Relaxed surfaces of VMo9As8 (P4/m)

Miller indices refer to the conventional cell with roughly a = 9.5 Å, c = 3.3 Å. A slab's termination, or an adsorbate's site, needn't be the most stable one. Unless it was free, the lattice is the bulk crystal's, which may come from another functional.

A (110) slab (16 As, 18 Mo and 2 V atoms), relaxed in RPBE:
36
Lattice="3.3062 0 0 0 13.709 0 0 0 26.1701" pbc="T T F"
As 1.653 1.489 7.207
As 0 8.361 7.217
Mo 1.653 6.435 7.724
Mo 0 13.234 7.683
As 0 4.499 8.013
As 1.653 11.3 7.979
Mo 0 2.244 9.138
Mo 1.653 9.065 9.148
Mo 1.653 0.065 9.625
V 0 6.9 9.627
Mo 1.653 4.668 10.137
Mo 0 11.508 10.145
As 1.653 2.372 11.212
As 0 9.208 11.179
Mo 0 0.537 11.925
As 0 5.331 11.946
Mo 1.653 7.388 11.888
As 1.653 12.16 11.973
As 0 1.524 14.224
Mo 0 6.318 14.246
As 1.653 8.403 14.197
Mo 1.653 13.175 14.282
As 1.653 4.482 14.958
As 0 11.356 14.991
Mo 1.653 2.187 16.033
Mo 0 9.055 16.025
Mo 1.653 6.789 16.545
V 0 13.664 16.543
Mo 0 4.61 17.032
Mo 1.653 11.498 17.022
As 0 2.356 18.157
As 1.653 9.264 18.191
Mo 1.653 0.42 18.446
Mo 0 7.33 18.487
As 1.653 5.366 18.963
As 0 12.203 18.953

A (110) slab with H added as an adsorbate (32 As, 1 H, 36 Mo and 4 V atoms), relaxed in RPBE with the first 36 atoms held:
73
Lattice="6.6123 0 0 0 13.709 0 0 0 26.1701" pbc="T T F"
As 1.653 1.489 5.957
As 4.959 1.489 5.957
As 0 8.361 5.967
As 3.306 8.361 5.967
Mo 0 13.234 6.433
Mo 3.306 13.234 6.433
Mo 1.653 6.435 6.474
Mo 4.959 6.435 6.474
As 1.653 11.3 6.729
As 4.959 11.3 6.729
As 0 4.499 6.763
As 3.306 4.499 6.763
Mo 0 2.244 7.888
Mo 3.306 2.244 7.888
Mo 1.653 9.065 7.898
Mo 4.959 9.065 7.898
Mo 1.653 0.065 8.375
Mo 4.959 0.065 8.375
V 0 6.9 8.377
V 3.306 6.9 8.377
Mo 1.653 4.668 8.887
Mo 4.959 4.668 8.887
Mo 0 11.508 8.895
Mo 3.306 11.508 8.895
As 0 9.208 9.929
As 3.306 9.208 9.929
As 1.653 2.372 9.962
As 4.959 2.372 9.962
Mo 1.653 7.388 10.638
Mo 4.959 7.388 10.638
Mo 0 0.537 10.675
Mo 3.306 0.537 10.675
As 0 5.331 10.696
As 3.306 5.331 10.696
As 1.653 12.16 10.723
As 4.959 12.16 10.723
As 1.652 8.405 12.937
As 4.96 8.405 12.937
As 0 1.52 12.973
As 3.306 1.519 12.977
Mo 0 6.313 12.996
Mo 3.306 6.311 13.011
Mo 1.653 13.171 13.032
Mo 4.959 13.171 13.032
As 1.647 4.475 13.712
As 4.965 4.475 13.712
As 0 11.349 13.743
As 3.306 11.354 13.737
Mo 1.648 2.18 14.784
Mo 4.965 2.18 14.784
Mo 0 9.037 14.77
Mo 3.306 9.055 14.76
Mo 1.673 6.79 15.28
Mo 4.939 6.79 15.28
V 0 13.66 15.295
V 3.306 13.658 15.294
Mo 0 4.627 15.767
Mo 3.306 4.593 15.798
Mo 1.654 11.482 15.773
Mo 4.959 11.482 15.773
As 3.306 2.345 16.91
As 0 2.366 16.915
As 1.643 9.24 16.928
As 4.97 9.24 16.928
Mo 1.646 0.416 17.191
Mo 4.966 0.416 17.191
Mo 3.306 7.322 17.234
Mo 0 7.334 17.336
As 1.658 5.361 17.711
As 4.955 5.361 17.711
As 0 12.188 17.695
As 3.306 12.195 17.694
H 0 7.853 18.998

A (110) slab with H added as an adsorbate (32 As, 1 H, 36 Mo and 4 V atoms), relaxed in RPBE with the first 36 atoms held:
73
Lattice="6.6123 0 0 0 13.709 0 0 0 26.1701" pbc="T T F"
As 1.653 1.489 5.957
As 4.959 1.489 5.957
As 0 8.361 5.967
As 3.306 8.361 5.967
Mo 0 13.234 6.433
Mo 3.306 13.234 6.433
Mo 1.653 6.435 6.474
Mo 4.959 6.435 6.474
As 1.653 11.3 6.729
As 4.959 11.3 6.729
As 0 4.499 6.763
As 3.306 4.499 6.763
Mo 0 2.244 7.888
Mo 3.306 2.244 7.888
Mo 1.653 9.065 7.898
Mo 4.959 9.065 7.898
Mo 1.653 0.065 8.375
Mo 4.959 0.065 8.375
V 0 6.9 8.377
V 3.306 6.9 8.377
Mo 1.653 4.668 8.887
Mo 4.959 4.668 8.887
Mo 0 11.508 8.895
Mo 3.306 11.508 8.895
As 0 9.208 9.929
As 3.306 9.208 9.929
As 1.653 2.372 9.962
As 4.959 2.372 9.962
Mo 1.653 7.388 10.638
Mo 4.959 7.388 10.638
Mo 0 0.537 10.675
Mo 3.306 0.537 10.675
As 0 5.331 10.696
As 3.306 5.331 10.696
As 1.653 12.16 10.723
As 4.959 12.16 10.723
As 3.306 1.522 12.966
As 0 1.552 12.959
Mo 0 6.321 12.996
Mo 3.306 6.322 12.996
As 1.655 8.408 12.951
As 4.957 8.408 12.951
Mo 1.649 13.172 13.034
Mo 4.963 13.172 13.034
As 1.654 4.49 13.713
As 4.958 4.49 13.713
As 0 11.358 13.758
As 3.306 11.368 13.765
Mo 1.661 2.193 14.78
Mo 4.952 2.193 14.78
Mo 0 9.055 14.777
Mo 3.306 9.059 14.788
V 0 0.024 15.206
Mo 1.65 6.791 15.301
Mo 4.962 6.791 15.301
V 3.306 13.666 15.297
Mo 0 4.6 15.791
Mo 3.306 4.607 15.791
Mo 1.624 11.531 15.823
Mo 4.988 11.531 15.823
As 0 2.321 16.89
As 3.306 2.314 16.89
As 1.654 9.274 16.943
As 4.958 9.274 16.943
Mo 1.645 0.369 17.197
Mo 4.968 0.369 17.197
Mo 0 7.335 17.24
Mo 3.306 7.336 17.239
As 1.653 5.369 17.717
As 4.959 5.369 17.717
As 0 12.162 17.757
As 3.306 12.168 17.811
H 0 11.274 19.024

A (110) slab with N added as an adsorbate (32 As, 36 Mo, 1 N and 4 V atoms), relaxed in RPBE with the first 36 atoms held:
73
Lattice="6.6123 0 0 0 13.709 0 0 0 26.1701" pbc="T T F"
As 1.653 1.489 5.957
As 4.959 1.489 5.957
As 0 8.361 5.967
As 3.306 8.361 5.967
Mo 0 13.234 6.433
Mo 3.306 13.234 6.433
Mo 1.653 6.435 6.474
Mo 4.959 6.435 6.474
As 1.653 11.3 6.729
As 4.959 11.3 6.729
As 0 4.499 6.763
As 3.306 4.499 6.763
Mo 0 2.244 7.888
Mo 3.306 2.244 7.888
Mo 1.653 9.065 7.898
Mo 4.959 9.065 7.898
Mo 1.653 0.065 8.375
Mo 4.959 0.065 8.375
V 0 6.9 8.377
V 3.306 6.9 8.377
Mo 1.653 4.668 8.887
Mo 4.959 4.668 8.887
Mo 0 11.508 8.895
Mo 3.306 11.508 8.895
As 0 9.208 9.929
As 3.306 9.208 9.929
As 1.653 2.372 9.962
As 4.959 2.372 9.962
Mo 1.653 7.388 10.638
Mo 4.959 7.388 10.638
Mo 0 0.537 10.675
Mo 3.306 0.537 10.675
As 0 5.331 10.696
As 3.306 5.331 10.696
As 1.653 12.16 10.723
As 4.959 12.16 10.723
As 1.654 8.409 12.943
As 4.958 8.408 12.943
As 0 1.543 12.953
As 3.306 1.53 12.951
Mo 0 6.317 12.994
Mo 3.306 6.317 12.995
Mo 1.67 13.178 13.06
Mo 4.942 13.178 13.06
As 1.661 4.493 13.714
As 4.951 4.493 13.714
As 0 11.359 13.74
As 3.306 11.378 13.798
Mo 1.658 2.189 14.777
Mo 4.954 2.189 14.777
Mo 0 9.062 14.763
Mo 3.306 9.066 14.763
V 0 -0.001 15.228
Mo 1.674 6.802 15.299
Mo 4.938 6.801 15.299
V 3.306 13.682 15.275
Mo 3.306 4.578 15.807
Mo 0 4.664 15.772
Mo 1.571 11.567 15.837
Mo 5.042 11.567 15.837
As 0 2.429 16.781
As 3.306 2.218 16.911
As 1.66 9.269 16.906
As 4.951 9.269 16.906
Mo 0 7.344 17.237
Mo 3.306 7.351 17.248
Mo 1.446 0.386 17.315
Mo 5.167 0.386 17.315
As 1.66 5.382 17.715
As 4.952 5.381 17.715
As 3.306 12.335 17.688
As 0 11.641 17.943
N 0 13.524 18.529

A (110) slab with N added as an adsorbate (32 As, 36 Mo, 1 N and 4 V atoms), relaxed in RPBE with the first 36 atoms held:
73
Lattice="6.6123 0 0 0 13.709 0 0 0 26.1701" pbc="T T F"
As 1.653 1.489 5.957
As 4.959 1.489 5.957
As 0 8.361 5.967
As 3.306 8.361 5.967
Mo 0 13.234 6.433
Mo 3.306 13.234 6.433
Mo 1.653 6.435 6.474
Mo 4.959 6.435 6.474
As 1.653 11.3 6.729
As 4.959 11.3 6.729
As 0 4.499 6.763
As 3.306 4.499 6.763
Mo 0 2.244 7.888
Mo 3.306 2.244 7.888
Mo 1.653 9.065 7.898
Mo 4.959 9.065 7.898
Mo 1.653 0.065 8.375
Mo 4.959 0.065 8.375
V 0 6.9 8.377
V 3.306 6.9 8.377
Mo 1.653 4.668 8.887
Mo 4.959 4.668 8.887
Mo 0 11.508 8.895
Mo 3.306 11.508 8.895
As 0 9.208 9.929
As 3.306 9.208 9.929
As 1.653 2.372 9.962
As 4.959 2.372 9.962
Mo 1.653 7.388 10.638
Mo 4.959 7.388 10.638
Mo 0 0.537 10.675
Mo 3.306 0.537 10.675
As 0 5.331 10.696
As 3.306 5.331 10.696
As 1.653 12.16 10.723
As 4.959 12.16 10.723
As 1.652 8.392 12.929
As 4.959 8.393 12.929
As -0.001 1.511 12.971
As 3.306 1.507 12.975
Mo 0 6.299 13.006
Mo 1.65 13.158 13.033
Mo 4.962 13.158 13.033
Mo 3.306 6.3 13.074
As 1.633 4.459 13.694
As 4.979 4.459 13.694
As 0 11.334 13.745
As 3.306 11.348 13.729
Mo 3.306 9.047 14.742
Mo 1.648 2.17 14.775
Mo 4.964 2.17 14.775
Mo 6.612 9.026 14.785
Mo 1.665 6.784 15.283
Mo 4.946 6.785 15.284
V 0 13.652 15.299
V 3.306 13.653 15.295
Mo 0 4.618 15.787
Mo 3.306 4.565 15.768
Mo 1.653 11.482 15.766
Mo 4.958 11.481 15.766
As -0.001 2.334 16.9
As 3.306 2.324 16.895
As 1.659 9.213 16.884
As 4.952 9.213 16.885
Mo 1.651 0.396 17.2
Mo 4.96 0.396 17.2
Mo 3.307 7.302 17.248
As 1.678 5.317 17.663
As 4.934 5.318 17.664
As -0.001 12.171 17.698
As 3.306 12.175 17.698
Mo 0 7.397 17.785
N 0.002 7.724 19.427

A (110) slab with N added as an adsorbate (32 As, 36 Mo, 1 N and 4 V atoms), relaxed in RPBE with the first 36 atoms held:
73
Lattice="6.6123 0 0 0 13.709 0 0 0 26.1701" pbc="T T F"
As 1.653 1.489 5.957
As 4.959 1.489 5.957
As 0 8.361 5.967
As 3.306 8.361 5.967
Mo 0 13.234 6.433
Mo 3.306 13.234 6.433
Mo 1.653 6.435 6.474
Mo 4.959 6.435 6.474
As 1.653 11.3 6.729
As 4.959 11.3 6.729
As 0 4.499 6.763
As 3.306 4.499 6.763
Mo 0 2.244 7.888
Mo 3.306 2.244 7.888
Mo 1.653 9.065 7.898
Mo 4.959 9.065 7.898
Mo 1.653 0.065 8.375
Mo 4.959 0.065 8.375
V 0 6.9 8.377
V 3.306 6.9 8.377
Mo 1.653 4.668 8.887
Mo 4.959 4.668 8.887
Mo 0 11.508 8.895
Mo 3.306 11.508 8.895
As 0 9.208 9.929
As 3.306 9.208 9.929
As 1.653 2.372 9.962
As 4.959 2.372 9.962
Mo 1.653 7.388 10.638
Mo 4.959 7.388 10.638
Mo 0 0.537 10.675
Mo 3.306 0.537 10.675
As 0 5.331 10.696
As 3.306 5.331 10.696
As 1.653 12.16 10.723
As 4.959 12.16 10.723
As 1.653 8.425 12.916
As 4.959 8.404 12.917
As 0 1.536 12.969
As 3.306 1.536 12.969
Mo 3.329 6.315 13.028
Mo 6.59 6.315 13.028
Mo 1.653 13.183 13.025
Mo 4.959 13.182 13.03
As 1.653 4.487 13.716
As 3.315 11.378 13.736
As 6.603 11.378 13.736
As 4.959 4.505 13.788
Mo 3.307 9.077 14.749
Mo 6.611 9.077 14.749
Mo 1.653 2.195 14.774
Mo 4.959 2.193 14.772
Mo 1.653 6.855 15.218
Mo 4.959 6.82 15.317
V 3.33 13.672 15.299
V 6.588 13.672 15.299
Mo 1.653 11.545 15.753
Mo 4.959 11.461 15.788
Mo 0.099 4.66 15.863
Mo 3.207 4.66 15.863
As 1.653 9.314 16.792
As 3.308 2.346 16.875
As 6.611 2.346 16.875
As 4.959 9.111 16.917
Mo 1.653 0.415 17.2
Mo 4.959 0.432 17.21
Mo 0.199 7.274 17.365
Mo 3.107 7.274 17.365
As 4.959 5.455 17.7
As 3.317 12.205 17.703
As 6.601 12.205 17.703
As 1.653 4.72 17.971
N 1.653 6.612 18.521

A (110) slab (32 As, 36 Mo and 4 V atoms), relaxed in RPBE with the first 36 atoms held:
72
Lattice="6.6123 0 0 0 13.709 0 0 0 26.1701" pbc="T T F"
As 1.653 1.489 5.957
As 4.959 1.489 5.957
As 0 8.361 5.967
As 3.306 8.361 5.967
Mo 0 13.234 6.433
Mo 3.306 13.234 6.433
Mo 1.653 6.435 6.474
Mo 4.959 6.435 6.474
As 1.653 11.3 6.729
As 4.959 11.3 6.729
As 0 4.499 6.763
As 3.306 4.499 6.763
Mo 0 2.244 7.888
Mo 3.306 2.244 7.888
Mo 1.653 9.065 7.898
Mo 4.959 9.065 7.898
Mo 1.653 0.065 8.375
Mo 4.959 0.065 8.375
V 0 6.9 8.377
V 3.306 6.9 8.377
Mo 1.653 4.668 8.887
Mo 4.959 4.668 8.887
Mo 0 11.508 8.895
Mo 3.306 11.508 8.895
As 0 9.208 9.929
As 3.306 9.208 9.929
As 1.653 2.372 9.962
As 4.959 2.372 9.962
Mo 1.653 7.388 10.638
Mo 4.959 7.388 10.638
Mo 0 0.537 10.675
Mo 3.306 0.537 10.675
As 0 5.331 10.696
As 3.306 5.331 10.696
As 1.653 12.16 10.723
As 4.959 12.16 10.723
As 1.653 8.404 12.948
As 4.959 8.403 12.948
As 0 1.524 12.974
As 3.306 1.523 12.974
Mo 0 6.318 12.995
Mo 3.306 6.318 12.995
Mo 1.652 13.174 13.032
Mo 4.961 13.174 13.032
As 1.653 4.482 13.712
As 4.959 4.482 13.712
As 0 11.355 13.742
As 3.306 11.356 13.741
Mo 1.653 2.184 14.783
Mo 4.959 2.184 14.783
Mo 0 9.055 14.777
Mo 3.306 9.055 14.777
Mo 1.653 6.79 15.297
Mo 4.959 6.789 15.297
V 0 13.663 15.291
V 3.306 13.664 15.292
Mo 0 4.608 15.786
Mo 3.306 4.608 15.786
Mo 1.654 11.496 15.775
Mo 4.958 11.496 15.774
As 0 2.354 16.911
As 3.306 2.353 16.913
As 1.653 9.263 16.947
As 4.959 9.263 16.947
Mo 1.653 0.419 17.195
Mo 4.96 0.419 17.195
Mo 0 7.329 17.238
Mo 3.306 7.33 17.238
As 1.653 5.364 17.715
As 4.959 5.363 17.715
As 0 12.199 17.703
As 3.306 12.2 17.704
